Relaxed point defects in Li2TlGaZn4S8 (P-42m)

Each is one defect in a periodic cell, named by the atoms that it adds and removes. Nearby atoms may have rearranged, and its site needn't be the most stable one. Unless it was free, the lattice is the bulk crystal's, which may come from another functional.

S in place of one Zn atom (Ga4Li8S33Tl4Zn15, charge +3, atomic moments summing to 0.7 μB), loosely relaxed in r2SCAN+rVV10:
64
Lattice="-10.9112 0 0 0 -10.9112 0 -5.4556 -5.4556 10.8995" pbc="T T T"
Li -10.902 -10.863 0.032
Li -5.385 -5.413 0.015
Li -5.485 -0.034 0.062
S -6.699 -6.747 1.512
S -9.618 -4.145 1.492
S -4.089 -4.13 1.512
S -6.832 -1.309 1.524
S -1.268 -1.283 1.502
S -4.134 -9.636 1.563
S -1.141 -6.927 1.642
S -9.639 -9.214 1.684
Zn -8.108 -5.361 2.706
Zn -2.743 -11.031 2.817
Zn -5.447 -8.196 2.831
S -10.857 -8.061 2.8
Zn -10.902 -2.72 2.789
Zn -5.473 -2.74 2.81
Zn -8.077 -11.041 3.035
Zn -2.836 -5.328 3.002
S -4.15 -12.277 4.149
S -9.574 -6.763 4.062
S -4.15 -6.791 4.149
S -12.213 -4.102 4.146
S -6.805 -4.129 4.138
S -9.633 -12.243 4.169
S -6.76 -9.565 4.16
S -12.446 -9.742 4.358
Ga -5.487 -5.459 5.444
Li -8.186 -2.73 5.439
Ga -5.433 -10.916 5.451
Li -8.195 -8.256 5.453
Li -2.782 -8.098 5.509
Ga -10.992 -5.417 5.508
Li -2.733 -2.73 5.452
Ga -10.911 -10.974 5.555
S -6.791 -12.233 6.72
S -4.13 -9.563 6.733
S -6.812 -6.818 6.701
S -9.555 -4.167 6.724
S -4.131 -4.142 6.718
S -12.269 -12.284 6.804
S -9.597 -9.59 6.769
S -12.235 -6.797 6.771
Zn -10.895 -13.682 8.039
Zn -5.455 -13.639 7.977
Zn -13.646 -10.854 8.034
Zn -8.145 -10.901 8.046
Zn -13.671 -5.462 8.046
Zn -8.176 -5.53 8.038
Zn -10.902 -8.189 8.103
Zn -5.472 -8.176 8.056
S -6.694 -15.117 9.315
S -15.131 -12.16 9.303
S -12.194 -15.112 9.379
S -9.611 -12.206 9.355
S -12.202 -9.63 9.39
S -6.738 -9.625 9.379
S -15.107 -6.713 9.373
S -9.632 -6.725 9.395
Tl -13.435 -13.358 10.633
Tl -8.366 -13.907 10.674
Tl -13.67 -8.18 10.828
Li -16.327 -10.887 10.881
Tl -8.152 -8.144 10.854

S in place of one Ga atom (Ga3Li8S33Tl4Zn16, charge +3), loosely relaxed in r2SCAN+rVV10:
64
Lattice="-10.9112 0 0 0 -10.9112 0 -5.4556 -5.4556 10.8995" pbc="T T T"
Li -5.456 -10.905 0.012
Tl -2.697 -8.229 0.013
Li -10.905 -5.465 0.007
Tl -8.242 -2.683 0.011
Li -5.457 -5.46 0.063
S -9.6 -9.6 1.478
S -6.768 -6.772 1.543
S -4.149 -4.151 1.54
S -1.314 -1.321 1.473
S -4.13 -9.597 1.572
S -1.323 -6.784 1.565
S -9.596 -4.143 1.563
S -6.779 -1.322 1.562
Zn -2.858 -11.109 2.721
Zn -8.032 -10.713 2.706
Zn -10.723 -8.05 2.719
Zn -11.116 -2.887 2.703
Zn -5.449 -8.16 2.858
Zn -8.154 -5.452 2.855
Zn -2.76 -5.464 2.854
Zn -5.463 -2.762 2.852
S -4.142 -12.277 4.187
S -6.777 -9.551 4.195
S -9.551 -6.777 4.191
S -4.128 -6.787 4.165
S -12.277 -4.143 4.191
S -6.79 -4.124 4.164
S -9.768 -12.079 4.265
S -12.092 -9.756 4.255
S -10.907 -10.903 5.451
Ga -5.451 -10.911 5.453
Li -8.176 -8.178 5.461
Li -2.741 -8.173 5.458
Ga -10.909 -5.455 5.453
Ga -5.461 -5.457 5.456
Li -8.171 -2.745 5.458
Li -2.735 -2.737 5.455
S -6.775 -12.273 6.71
S -12.107 -12.101 6.678
S -9.753 -9.748 6.671
S -4.136 -9.55 6.717
S -12.278 -6.769 6.713
S -6.796 -6.784 6.746
S -9.558 -4.129 6.718
S -4.128 -4.119 6.74
Zn -5.446 -13.658 8.049
Zn -5.461 -8.153 8.047
Zn -13.661 -5.432 8.05
Zn -10.761 -13.704 8.123
Zn -13.705 -10.751 8.122
Zn -8.156 -5.445 8.052
Zn -8.046 -11.103 8.181
Zn -11.108 -8.045 8.181
S -12.204 -15.034 9.328
S -15.039 -12.198 9.318
S -6.767 -9.604 9.34
S -9.611 -6.759 9.334
S -6.748 -15.062 9.37
S -9.61 -12.204 9.424
S -12.21 -9.604 9.432
S -15.07 -6.742 9.358
Tl -13.601 -13.587 10.852
Tl -8.243 -8.23 10.853
Li -5.455 -5.459 10.871

S in place of one Ga atom (Ga3Li8S33Tl4Zn16, charge +1), loosely relaxed in r2SCAN+rVV10:
64
Lattice="-10.9112 0 0 0 -10.9112 0 -5.4556 -5.4556 10.8995" pbc="T T T"
Li -5.459 -5.455 0.007
Li -5.443 -10.882 0.081
Li -10.945 -5.463 0.081
S -9.593 -9.6 1.478
S -6.75 -6.765 1.53
S -4.149 -4.162 1.528
S -9.573 -4.146 1.535
S -6.761 -1.339 1.537
S -1.315 -1.318 1.478
S -4.098 -9.577 1.577
S -1.335 -6.811 1.579
Zn -8.106 -10.827 2.74
Zn -10.998 -2.803 2.74
Zn -2.782 -11.038 2.776
Zn -10.787 -8.133 2.776
Zn -8.15 -5.45 2.839
Zn -2.753 -5.469 2.849
Zn -5.458 -2.763 2.842
Zn -5.442 -8.163 2.851
S -9.642 -12.179 4.052
S -6.772 -9.582 4.146
S -12.243 -4.139 4.144
S -4.147 -12.256 4.163
S -12.081 -9.741 4.169
S -9.566 -6.765 4.159
S -4.131 -6.781 4.188
S -6.782 -4.13 4.178
Li -8.202 -13.623 5.449
S -10.861 -10.959 5.37
Li -8.103 -8.118 5.407
Li -2.794 -2.808 5.41
Ga -5.462 -10.911 5.463
Li -13.617 -8.207 5.463
Ga -5.46 -5.455 5.498
Ga -10.913 -5.449 5.458
S -6.806 -12.229 6.744
S -4.135 -9.571 6.742
S -12.251 -6.776 6.739
S -9.6 -4.104 6.746
S -12.436 -12.385 6.815
S -9.439 -9.397 6.806
S -6.795 -6.77 6.788
S -4.141 -4.122 6.786
Zn -10.948 -13.645 8.075
Zn -5.478 -13.621 8.071
Zn -13.684 -10.901 8.084
Zn -8.172 -10.88 8.072
Zn -5.46 -8.178 8.076
Zn -10.925 -8.145 8.076
Zn -13.635 -5.446 8.076
Zn -8.209 -5.435 8.071
S -12.202 -15.088 9.415
S -6.771 -15.056 9.378
S -15.115 -12.186 9.407
S -9.627 -12.195 9.354
S -12.208 -9.615 9.359
S -6.736 -9.614 9.41
S -15.065 -6.752 9.376
S -9.64 -6.718 9.403
Tl -13.621 -13.592 10.85
Tl -8.198 -13.623 10.86
Tl -13.637 -8.184 10.857
Tl -8.233 -8.203 10.852
Li -5.463 -5.45 10.879

S in place of one Ga atom (Ga3Li8S33Tl4Zn16, charge +2, atomic moments summing to 0.7 μB), loosely relaxed in r2SCAN+rVV10:
64
Lattice="-10.9112 0 0 0 -10.9112 0 -5.4556 -5.4556 10.8995" pbc="T T T"
Li -5.443 -5.446 0.034
Li -0.032 -5.395 0.046
Li -5.388 -0.029 0.05
S -9.588 -9.585 1.479
S -6.755 -6.755 1.524
S -4.147 -4.143 1.543
S -1.308 -1.309 1.465
S -4.093 -9.573 1.575
S -1.313 -6.753 1.56
S -9.574 -4.103 1.569
S -6.754 -1.311 1.56
Zn -8.053 -10.739 2.73
Zn -10.746 -8.057 2.734
Zn -2.772 -11.026 2.765
Zn -5.435 -8.14 2.838
Zn -8.138 -5.436 2.839
Zn -11.027 -2.785 2.752
Zn -2.739 -5.44 2.856
Zn -5.442 -2.735 2.858
S -9.634 -12.043 4.135
S -12.048 -9.639 4.137
S -4.111 -12.241 4.171
S -6.742 -9.547 4.173
S -4.12 -6.767 4.166
S -9.548 -6.743 4.173
S -12.24 -4.11 4.168
S -6.77 -4.118 4.168
S -10.861 -10.867 5.329
Li -8.145 -8.149 5.416
Li -2.782 -2.787 5.442
Ga -5.433 -10.903 5.459
Li -2.734 -8.199 5.45
Ga -5.458 -5.457 5.476
Ga -10.906 -5.434 5.458
Li -8.196 -2.737 5.451
S -9.676 -9.675 6.593
S -6.778 -12.263 6.707
S -12.271 -6.773 6.708
S -4.113 -9.579 6.754
S -6.795 -6.787 6.758
S -9.587 -4.109 6.752
S -4.139 -4.133 6.78
S -12.455 -12.45 6.985
Zn -5.462 -8.184 8.05
Zn -10.906 -13.717 8.146
Zn -5.471 -13.653 8.073
Zn -8.145 -11.054 8.09
Zn -13.719 -10.901 8.146
Zn -11.064 -8.145 8.091
Zn -13.657 -5.461 8.076
Zn -8.189 -5.452 8.05
S -6.81 -9.62 9.319
S -9.627 -6.805 9.311
S -12.215 -15.133 9.436
S -6.774 -15.076 9.375
S -15.137 -12.211 9.428
S -9.629 -12.22 9.396
S -12.225 -9.626 9.402
S -15.083 -6.768 9.37
Tl -13.609 -13.598 10.852
Tl -8.147 -13.634 10.888
Tl -8.232 -8.219 10.858
Tl -13.644 -8.138 10.888
Li -5.445 -5.444 10.875

S in place of one Tl atom (Ga4Li8S33Tl3Zn16, charge +3), loosely relaxed in r2SCAN+rVV10:
64
Lattice="-10.9112 0 0 0 -10.9112 0 -5.4556 -5.4556 10.8995" pbc="T T T"
Li -10.888 -10.888 0.001
Li -5.455 -10.912 0.038
S -8.185 -8.187 0.007
Li -10.909 -5.461 0.024
Li -5.471 -5.473 0.004
S -9.338 -9.338 1.265
S -7.007 -7.005 1.278
S -4.132 -9.637 1.492
S -1.332 -6.722 1.483
S -4.169 -4.166 1.502
S -9.643 -4.133 1.485
S -6.725 -1.333 1.489
S -1.284 -1.283 1.501
Zn -2.712 -10.933 2.811
Zn -2.745 -5.428 2.813
Zn -10.935 -2.716 2.808
Zn -5.432 -2.748 2.817
Zn -7.992 -11.016 2.903
Zn -5.399 -8.345 2.861
Zn -11.03 -7.983 2.914
Zn -8.356 -5.386 2.868
S -9.57 -12.194 4.076
S -4.124 -12.241 4.127
S -12.195 -9.57 4.082
S -4.181 -6.806 4.066
S -6.808 -4.181 4.07
S -12.242 -4.123 4.129
S -6.77 -9.594 4.216
S -9.593 -6.771 4.219
Ga -10.864 -10.865 5.408
Li -2.737 -8.191 5.44
Ga -5.506 -5.506 5.394
Li -8.181 -2.731 5.439
Li -2.724 -2.726 5.395
Ga -5.405 -10.959 5.484
Li -8.182 -8.188 5.489
Ga -10.958 -5.404 5.484
S -12.238 -12.23 6.678
S -4.139 -4.132 6.665
S -6.746 -12.252 6.817
S -9.581 -9.576 6.76
S -4.12 -9.622 6.823
S -6.791 -6.786 6.756
S -12.26 -6.746 6.811
S -9.621 -4.109 6.817
Zn -5.58 -13.845 7.967
Zn -10.781 -13.427 7.97
Zn -13.438 -10.786 7.982
Zn -13.855 -5.587 7.955
Zn -8.173 -10.881 8.079
Zn -10.889 -8.17 8.078
Zn -5.494 -8.193 8.083
Zn -8.198 -5.486 8.08
S -6.774 -15.107 9.413
S -9.59 -12.168 9.416
S -12.17 -9.59 9.42
S -6.747 -9.625 9.395
S -15.11 -6.771 9.411
S -9.635 -6.736 9.39
S -12.467 -14.789 9.701
S -14.79 -12.468 9.69
Tl -8.189 -13.641 10.888
Tl -13.644 -8.186 10.887
Tl -8.191 -8.175 10.897

S in place of one Tl atom (Ga4Li8S33Tl3Zn16, charge +1), loosely relaxed in r2SCAN+rVV10:
64
Lattice="-10.9112 0 0 0 -10.9112 0 -5.4556 -5.4556 10.8995" pbc="T T T"
Li -10.911 -10.916 0.024
Li -5.51 -10.857 0.011
Tl -2.735 -8.18 0.023
Li -10.852 -5.515 0.021
Li -5.452 -5.457 0.026
Tl -8.19 -2.725 0.023
Tl -2.729 -2.727 0.046
S -9.628 -9.601 1.502
S -4.16 -9.605 1.521
S -6.767 -6.731 1.508
S -1.308 -6.75 1.518
S -4.166 -4.154 1.544
S -9.62 -4.146 1.523
S -6.765 -1.295 1.519
S -1.302 -1.291 1.546
Zn -8.182 -10.874 2.807
Zn -2.73 -10.893 2.838
Zn -10.89 -8.158 2.811
Zn -5.494 -8.181 2.799
Zn -8.203 -5.466 2.816
Zn -2.738 -5.461 2.834
Zn -10.911 -2.72 2.841
Zn -5.475 -2.726 2.835
S -9.564 -12.225 4.138
S -4.134 -12.234 4.14
S -12.227 -9.552 4.138
S -4.142 -6.805 4.138
S -12.24 -4.133 4.146
S -6.81 -4.134 4.146
S -6.777 -9.587 4.168
S -9.588 -6.774 4.17
Ga -10.878 -10.873 5.407
Ga -5.447 -10.921 5.447
Ga -5.494 -5.492 5.409
Ga -10.921 -5.447 5.448
Li -2.729 -2.725 5.405
Li -8.185 -13.621 5.486
Li -8.183 -8.187 5.453
Li -2.745 -8.186 5.482
S -12.23 -12.229 6.681
S -4.14 -4.135 6.677
S -6.744 -12.237 6.81
S -9.576 -9.575 6.764
S -4.136 -9.619 6.81
S -12.239 -6.761 6.793
S -6.795 -6.793 6.763
S -9.606 -4.133 6.795
Zn -5.518 -13.777 8.007
Zn -10.843 -13.517 7.993
Zn -13.504 -10.846 8.002
Zn -13.766 -5.525 7.987
Zn -8.174 -10.89 8.087
Zn -10.891 -8.175 8.087
Zn -5.485 -8.19 8.092
Zn -8.192 -5.482 8.09
S -6.771 -15.085 9.407
S -12.41 -14.874 9.352
S -14.824 -12.459 9.409
S -9.603 -12.195 9.396
S -12.193 -9.598 9.406
S -6.745 -9.626 9.421
S -15.084 -6.765 9.395
S -9.626 -6.745 9.416
S -13.609 -13.671 10.618

S in place of one Tl atom (Ga4Li8S33Tl3Zn16, charge +2, atomic moments summing to 0.7 μB), loosely relaxed in r2SCAN+rVV10:
64
Lattice="-10.9112 0 0 0 -10.9112 0 -5.4556 -5.4556 10.8995" pbc="T T T"
Li -5.463 -10.878 0.025
Tl -2.759 -8.198 0.002
Li -10.878 -5.464 0.015
Li -5.452 -5.452 0.038
Tl -8.205 -2.752 0.002
Tl -2.733 -2.725 0.015
S -9.378 -9.377 1.181
S -4.159 -9.606 1.534
S -1.334 -6.722 1.467
S -9.612 -4.16 1.53
S -4.151 -4.153 1.54
S -6.728 -1.334 1.472
S -1.288 -1.286 1.512
S -6.68 -6.675 1.671
Zn -8.021 -10.926 2.808
Zn -2.721 -10.913 2.812
Zn -10.93 -8.012 2.808
Zn -2.729 -5.441 2.842
Zn -10.915 -2.724 2.809
Zn -5.445 -2.733 2.839
Zn -5.42 -8.202 2.883
Zn -8.211 -5.418 2.881
S -9.553 -12.165 4.044
S -12.164 -9.548 4.042
S -4.124 -12.23 4.138
S -12.229 -4.12 4.142
S -6.767 -9.583 4.193
S -9.582 -6.767 4.195
S -4.106 -6.786 4.173
S -6.79 -4.109 4.169
Ga -10.863 -10.86 5.384
Ga -5.487 -5.484 5.434
Li -2.737 -2.737 5.402
Li -8.229 -13.611 5.461
Ga -5.447 -10.958 5.471
Li -13.613 -8.235 5.467
Li -8.189 -8.195 5.472
Ga -10.956 -5.444 5.471
S -12.232 -12.23 6.657
S -4.139 -4.129 6.698
S -6.773 -12.259 6.813
S -9.587 -9.58 6.764
S -4.132 -9.648 6.814
S -12.262 -6.765 6.814
S -6.801 -6.795 6.759
S -9.644 -4.123 6.811
Zn -5.562 -13.81 8.011
Zn -10.859 -13.495 7.998
Zn -13.5 -10.865 8.007
Zn -13.82 -5.559 8.005
Zn -8.197 -10.9 8.088
Zn -10.91 -8.194 8.091
Zn -5.503 -8.217 8.072
Zn -8.218 -5.494 8.074
S -6.811 -15.111 9.409
S -9.631 -12.196 9.408
S -12.202 -9.628 9.413
S -6.766 -9.634 9.405
S -15.117 -6.811 9.402
S -9.642 -6.756 9.4
S -12.531 -14.925 9.494
S -14.918 -12.523 9.487
S -13.68 -13.683 10.699
Li -5.454 -5.458 10.877

Li in place of one S atom (Ga4Li9S31Tl4Zn16, charge +1), loosely relaxed in r2SCAN+rVV10:
64
Lattice="-10.9112 0 0 0 -10.9112 0 -5.4556 -5.4556 10.8995" pbc="T T T"
Li -5.568 -5.575 0.033
Tl -8.788 -8.776 0.457
S -6.931 -6.923 1.432
S -1.32 -6.648 1.429
S -6.656 -1.316 1.444
S -4.136 -9.549 1.501
S -4.166 -4.163 1.471
S -9.551 -4.136 1.502
S -1.308 -1.308 1.46
Li -10.599 -10.612 2.357
Zn -5.477 -8.068 2.739
Zn -8.065 -5.467 2.744
Zn -10.92 -2.794 2.747
Zn -2.785 -10.911 2.75
Zn -2.741 -5.399 2.813
Zn -5.394 -2.738 2.819
Zn -7.699 -11.21 3.125
Zn -11.173 -7.715 3.07
S -9.588 -12.132 4.02
S -12.117 -9.577 4.008
S -4.08 -12.22 4.131
S -4.113 -6.753 4.11
S -12.223 -4.095 4.129
S -6.755 -4.105 4.116
S -6.677 -9.53 4.192
S -9.53 -6.683 4.18
Li -13.591 -13.601 5.45
Li -2.708 -8.169 5.396
Li -8.141 -8.144 5.434
Ga -5.408 -5.407 5.435
Li -8.177 -2.718 5.419
Ga -5.346 -10.876 5.494
Ga -10.845 -10.84 5.523
Ga -10.885 -5.365 5.491
S -12.195 -12.181 6.719
S -6.742 -12.215 6.691
S -12.226 -6.749 6.699
S -6.748 -6.744 6.724
S -4.088 -4.087 6.72
S -4.007 -9.579 6.771
S -9.519 -9.513 6.756
S -9.611 -4.021 6.778
Zn -8.105 -10.898 8.04
Zn -5.386 -8.153 7.997
Zn -8.169 -5.391 7.991
Zn -5.351 -13.539 8.054
Zn -10.908 -8.112 8.05
Zn -13.537 -5.346 8.058
Zn -10.994 -13.599 8.18
Zn -13.608 -10.97 8.177
S -6.765 -14.972 9.295
S -6.681 -9.575 9.34
S -14.97 -6.749 9.305
S -9.584 -6.683 9.342
S -9.586 -12.131 9.352
S -12.14 -9.582 9.373
S -12.312 -14.96 9.464
S -14.966 -12.306 9.451
Li -5.788 -5.779 10.453
Li -10.905 -16.247 10.823
Tl -8.216 -13.612 10.828
Li -16.243 -10.904 10.816
Tl -8.275 -8.277 10.761
Tl -13.622 -8.2 10.84

Li in place of one S atom (Ga4Li9S31Tl4Zn16, charge +3), loosely relaxed in r2SCAN+rVV10:
64
Lattice="-10.9112 0 0 0 -10.9112 0 -5.4556 -5.4556 10.8995" pbc="T T T"
Li -5.452 -5.456 0.063
S -4.145 -9.585 1.501
S -1.323 -6.696 1.457
S -9.583 -4.145 1.5
S -4.143 -4.145 1.521
S -6.692 -1.327 1.461
S -1.349 -1.348 1.501
S -6.82 -6.818 1.555
Li -10.757 -10.754 2.518
Zn -2.826 -10.953 2.78
Zn -5.407 -8.192 2.822
Zn -8.186 -5.4 2.826
Zn -2.73 -5.413 2.83
Zn -10.956 -2.829 2.776
Zn -5.41 -2.735 2.833
Zn -7.707 -11.286 3.188
Zn -11.279 -7.706 3.187
S -9.612 -12.174 4.056
S -12.169 -9.61 4.057
S -4.12 -6.763 4.115
S -6.763 -4.115 4.122
S -4.124 -12.231 4.169
S -6.729 -9.546 4.196
S -9.542 -6.727 4.197
S -12.231 -4.127 4.168
Li -13.604 -13.61 5.438
Li -2.711 -8.158 5.398
Ga -5.437 -5.437 5.434
Li -8.156 -2.715 5.405
Ga -5.386 -10.88 5.506
Li -8.153 -8.159 5.475
Ga -10.883 -5.389 5.508
Ga -10.852 -10.854 5.55
S -12.213 -12.206 6.735
S -6.781 -12.209 6.714
S -4.064 -9.516 6.729
S -12.218 -6.78 6.715
S -6.758 -6.754 6.741
S -9.526 -4.065 6.732
S -4.099 -4.096 6.707
S -9.533 -9.532 6.779
Zn -10.831 -13.591 8.026
Zn -5.443 -13.63 7.981
Zn -13.593 -10.822 8.025
Zn -5.411 -8.142 8.03
Zn -13.628 -5.434 7.982
Zn -8.143 -5.407 8.029
Zn -8.133 -10.893 8.072
Zn -10.898 -8.135 8.07
S -12.15 -15.078 9.312
S -15.091 -12.141 9.299
S -14.985 -6.735 9.346
S -6.741 -14.981 9.352
S -9.612 -12.148 9.381
S -12.154 -9.609 9.387
S -6.696 -9.581 9.36
S -9.59 -6.689 9.354
Li -5.94 -5.939 10.409
Tl -13.342 -13.327 10.524
Tl -8.301 -8.289 10.772
Li -10.874 -16.328 10.894
Tl -8.224 -13.623 10.85
Li -16.328 -10.873 10.894
Tl -13.631 -8.216 10.85

Li in place of one S atom (Ga4Li9S31Tl4Zn16, charge +2, atomic moments summing to 0.6 μB), loosely relaxed in r2SCAN+rVV10:
64
Lattice="-10.9112 0 0 0 -10.9112 0 -5.4556 -5.4556 10.8995" pbc="T T T"
Li -5.532 -5.536 0.022
Tl -8.439 -8.443 0.095
S -1.325 -6.669 1.442
S -6.677 -1.321 1.444
S -4.144 -9.558 1.497
S -6.87 -6.869 1.502
S -4.172 -4.168 1.49
S -9.561 -4.141 1.5
S -1.333 -1.328 1.473
Li -10.724 -10.718 2.482
Zn -2.81 -10.925 2.754
Zn -5.438 -8.118 2.788
Zn -8.111 -5.431 2.786
Zn -2.741 -5.4 2.822
Zn -10.934 -2.809 2.751
Zn -5.404 -2.736 2.822
Zn -11.24 -7.693 3.142
Zn -7.694 -11.243 3.151
S -9.595 -12.147 4.036
S -12.146 -9.589 4.036
S -4.098 -12.225 4.143
S -4.11 -6.755 4.122
S -12.222 -4.106 4.14
S -6.754 -4.105 4.126
S -6.698 -9.536 4.196
S -9.534 -6.696 4.185
Li -13.599 -13.608 5.44
Li -2.718 -8.177 5.407
Ga -5.417 -5.416 5.44
Li -8.175 -2.718 5.41
Ga -5.364 -10.883 5.5
Ga -10.843 -10.841 5.541
Li -8.147 -8.145 5.452
Ga -10.881 -5.37 5.499
S -12.201 -12.194 6.718
S -6.77 -12.214 6.692
S -12.219 -6.771 6.691
S -6.751 -6.747 6.732
S -4.089 -4.089 6.719
S -4.035 -9.566 6.767
S -9.518 -9.517 6.769
S -9.574 -4.037 6.766
Zn -5.402 -13.575 8.008
Zn -5.393 -8.141 8.013
Zn -13.566 -5.394 8.009
Zn -8.148 -5.396 8.011
Zn -10.92 -13.574 8.112
Zn -13.577 -10.914 8.116
Zn -8.105 -10.89 8.057
Zn -10.898 -8.112 8.058
S -6.751 -14.969 9.325
S -6.68 -9.569 9.35
S -14.968 -6.736 9.323
S -9.577 -6.685 9.346
S -12.21 -15.03 9.364
S -15.037 -12.214 9.357
S -9.588 -12.129 9.361
S -12.137 -9.583 9.374
Li -5.827 -5.824 10.453
Tl -8.232 -13.618 10.837
Tl -8.297 -8.292 10.758
Tl -13.624 -8.213 10.84
Li -10.884 -16.293 10.853
Li -16.285 -10.888 10.853

Li in place of one Ga atom (Ga3Li9S32Tl4Zn16, charge -2), relaxed in r2SCAN+rVV10:
64
Lattice="-10.9112 0 0 0 -10.9112 0 -5.4556 -5.4556 10.8995" pbc="T T T"
Li -10.911 -10.912 0.038
Li -5.456 -10.909 0.014
Tl -8.215 -8.201 0.004
Li -0.005 -5.455 0.012
Tl -2.712 -2.698 0.005
S -9.602 -9.602 1.547
S -4.166 -9.602 1.494
S -6.759 -6.762 1.517
S -1.311 -6.746 1.494
S -9.6 -4.171 1.491
S -4.15 -4.153 1.52
S -6.742 -1.313 1.493
S -1.31 -1.314 1.544
Zn -5.456 -8.197 2.826
Zn -8.193 -5.459 2.825
Zn -2.718 -5.461 2.828
Zn -5.459 -2.723 2.829
Zn -8.218 -10.996 2.859
Zn -2.692 -10.836 2.862
Zn -10.995 -8.222 2.864
Zn -10.838 -2.705 2.86
S -9.539 -12.293 4.129
S -4.136 -12.23 4.134
S -6.78 -9.598 4.131
S -12.289 -9.539 4.137
S -9.596 -6.781 4.132
S -12.231 -4.138 4.137
S -4.133 -6.783 4.151
S -6.781 -4.137 4.15
Li -8.198 -13.628 5.436
Li -13.619 -8.202 5.44
Li -13.624 -13.626 5.456
Li -10.909 -10.917 5.461
Ga -5.456 -10.911 5.451
Li -8.196 -8.202 5.453
Ga -10.911 -5.458 5.452
Ga -5.456 -5.457 5.452
S -6.79 -6.78 6.748
S -4.131 -4.124 6.75
S -12.3 -12.292 6.77
S -6.787 -12.229 6.764
S -4.131 -9.589 6.766
S -9.533 -9.522 6.768
S -12.238 -6.777 6.768
S -9.595 -4.124 6.763
Zn -10.991 -13.603 8.038
Zn -13.608 -10.984 8.038
Zn -8.21 -10.822 8.033
Zn -10.834 -8.206 8.037
Zn -5.46 -13.626 8.068
Zn -5.459 -8.189 8.063
Zn -13.631 -5.447 8.073
Zn -8.195 -5.447 8.067
S -12.216 -15.083 9.415
S -6.757 -15.064 9.388
S -15.093 -12.209 9.408
S -9.609 -12.205 9.352
S -12.213 -9.604 9.359
S -6.734 -9.599 9.413
S -15.072 -6.753 9.382
S -9.609 -6.726 9.41
Tl -8.213 -13.61 10.878
Li -10.91 -10.911 10.883
Tl -13.621 -8.202 10.878

Li in place of one Tl atom (Ga4Li9S32Tl3Zn16, charge -2), relaxed in r2SCAN+rVV10:
64
Lattice="-10.9112 0 0 0 -10.9112 0 -5.4556 -5.4556 10.8995" pbc="T T T"
Li -10.849 -10.851 0.032
Li -8.183 -8.186 0.006
Li -5.517 -5.52 0.033
S -9.528 -9.52 1.431
S -6.849 -6.841 1.43
S -4.145 -9.6 1.531
S -1.314 -6.765 1.532
S -4.157 -4.156 1.512
S -9.605 -4.141 1.534
S -6.768 -1.311 1.531
S -1.302 -1.297 1.518
Zn -8.25 -10.835 2.749
Zn -5.536 -8.119 2.749
Zn -2.721 -10.894 2.835
Zn -10.839 -8.245 2.754
Zn -8.121 -5.528 2.753
Zn -2.74 -5.47 2.828
Zn -10.902 -2.72 2.836
Zn -5.472 -2.739 2.828
S -9.578 -12.221 4.147
S -4.127 -12.245 4.143
S -12.223 -9.574 4.149
S -6.775 -9.595 4.13
S -9.594 -6.773 4.133
S -4.146 -6.792 4.144
S -12.247 -4.128 4.146
S -6.795 -4.143 4.148
Li -8.183 -13.635 5.447
Ga -5.462 -10.905 5.441
Li -8.181 -8.186 5.414
Li -2.731 -8.185 5.446
Ga -10.906 -5.462 5.443
Li -13.637 -13.64 5.475
Ga -10.917 -10.915 5.457
Ga -5.452 -5.451 5.452
S -6.769 -12.25 6.75
S -9.575 -9.571 6.75
S -4.119 -9.596 6.749
S -12.256 -6.769 6.747
S -6.795 -6.79 6.749
S -9.597 -4.113 6.747
S -12.235 -12.23 6.76
S -4.138 -4.134 6.756
Zn -10.988 -13.699 8.137
Zn -5.376 -13.579 8.141
Zn -13.701 -10.986 8.142
Zn -8.172 -10.922 8.059
Zn -10.928 -8.171 8.058
Zn -5.445 -8.194 8.059
Zn -13.58 -5.375 8.136
Zn -8.196 -5.44 8.059
S -6.765 -15.065 9.366
S -9.604 -12.212 9.362
S -12.214 -9.601 9.368
S -6.748 -9.619 9.388
S -15.066 -6.761 9.361
S -9.623 -6.745 9.382
S -12.302 -14.974 9.46
S -14.975 -12.302 9.464
Li -10.983 -16.296 10.878
Tl -8.188 -13.636 10.889
Li -16.296 -10.986 10.881
Tl -13.644 -8.183 10.889
Tl -8.188 -8.179 10.888

Li in place of one Tl atom (Ga4Li9S32Tl3Zn16, charge -1, atomic moments summing to 0.7 μB), loosely relaxed in r2SCAN+rVV10:
64
Lattice="-10.9112 0 0 0 -10.9112 0 -5.4556 -5.4556 10.8995" pbc="T T T"
Li -10.806 -10.809 0.022
Li -5.558 -5.56 0.02
S -4.15 -9.6 1.527
S -9.454 -9.446 1.509
S -6.92 -6.915 1.505
S -1.311 -6.765 1.525
S -4.174 -4.175 1.503
S -9.606 -4.145 1.526
S -6.766 -1.309 1.527
S -1.284 -1.28 1.506
Zn -8.208 -10.863 2.795
Zn -2.726 -10.9 2.825
Zn -10.867 -8.202 2.8
Zn -5.509 -8.159 2.796
Zn -8.165 -5.502 2.793
Zn -2.737 -5.468 2.823
Zn -10.908 -2.725 2.825
Zn -5.469 -2.739 2.822
S -9.579 -12.223 4.136
S -4.127 -12.246 4.138
S -12.226 -9.575 4.14
S -4.148 -6.789 4.139
S -12.248 -4.127 4.141
S -6.794 -4.147 4.14
S -6.772 -9.597 4.159
S -9.595 -6.769 4.161
Li -8.182 -8.187 5.436
Li -2.733 -8.184 5.443
Li -8.182 -2.724 5.443
Li -13.637 -13.639 5.464
Ga -10.912 -10.91 5.452
Ga -5.451 -10.918 5.458
Ga -10.918 -5.45 5.462
Ga -5.457 -5.454 5.456
S -12.233 -12.227 6.745
S -12.259 -6.776 6.748
S -9.591 -4.11 6.747
S -4.137 -4.132 6.744
S -6.775 -12.25 6.751
S -9.58 -9.575 6.754
S -4.117 -9.591 6.75
S -6.794 -6.789 6.753
Zn -10.978 -13.685 8.108
Zn -5.393 -13.59 8.115
Zn -13.69 -10.974 8.116
Zn -8.173 -10.917 8.064
Zn -10.924 -8.172 8.063
Zn -5.445 -8.189 8.063
Zn -13.592 -5.387 8.11
Zn -8.19 -5.44 8.064
S -6.755 -15.061 9.375
S -12.296 -14.98 9.421
S -14.973 -12.307 9.425
S -9.617 -12.209 9.364
S -12.215 -9.612 9.37
S -6.743 -9.62 9.39
S -15.065 -6.75 9.367
S -9.623 -6.741 9.384
Li -13.64 -13.64 10.803
Li -10.984 -16.295 10.877
Tl -8.19 -13.635 10.882
Li -16.291 -10.989 10.874
Tl -13.643 -8.18 10.883
Tl -8.186 -8.18 10.88
